Relaxed structures: Fm-3m CaS(100) on P4/nmm LaCuOS(001)

1 cell of CaS(100) on 1 of LaCuOS(001), with [01-1] along [100]; the film is strained by −1.4% and −1.4% in the plane and +0.7% along its normal. The learned potential PET-MAD placed the film on the substrate, for up to three pairs of terminations. DFT then relaxed up to 6 Å on each side of the interface, with the rest of the substrate held and the rest of the film rigid, and the same atoms of each slab alone.

The interface (7 Ca, 6 Cu, 6 La, 6 O and 13 S atoms), relaxed in r2SCAN+rVV10:
38
Lattice="3.9645 0 0 0 3.9645 0 0 0 57.6" pbc="T T F"
Cu 3.958 3.955 6.899
S 0.002 1.972 7.684
La 1.985 0.001 9.436
O 0.003 0 10.675
O 1.984 1.983 10.693
La 0.002 1.982 11.954
S 1.982 0 13.547
Cu 0 0 14.895
Cu 1.982 1.982 14.895
S 0 1.982 16.243
La 1.982 0 17.861
O 0 0 19.127
O 1.982 1.982 19.127
La 0 1.982 20.393
S 1.982 0 22.011
Cu 0 0 23.359
Cu 1.982 1.982 23.359
S 0 1.982 24.707
La 1.989 3.963 26.315
O 1.993 1.982 27.595
O 0.003 3.963 27.573
La 0.023 1.982 28.847
S 1.825 3.964 30.575
Cu 2.257 1.982 31.513
Ca 1.043 0.001 33.51
S 3.048 1.983 33.627
S 1.037 0.002 36.403
Ca 3.017 1.984 36.429
Ca 1.039 0.002 39.263
S 3.021 1.985 39.263
S 1.039 0.002 42.125
Ca 3.021 1.985 42.125
Ca 1.039 0.002 44.987
S 3.021 1.985 44.987
S 1.042 0.003 47.824
Ca 3.026 1.986 47.855
Ca 1.042 0.001 50.633
S 3.024 1.983 50.716

The strained slab of Fm-3m CaS(100) alone (7 Ca and 7 S atoms), relaxed in r2SCAN+rVV10:
14
Lattice="3.9645 0 0 0 3.9645 0 0 0 30.24" pbc="T T F"
S 3.032 1.984 6.528
Ca 1.05 0.002 6.622
S 1.049 0.003 9.414
Ca 3.031 1.985 9.392
Ca 1.048 0.004 12.255
S 3.031 1.986 12.255
S 1.048 0.004 15.117
Ca 3.031 1.986 15.117
Ca 1.048 0.004 17.98
S 3.031 1.986 17.98
S 1.051 0.005 20.816
Ca 3.036 1.988 20.847
Ca 1.052 0.003 23.624
S 3.034 1.985 23.708
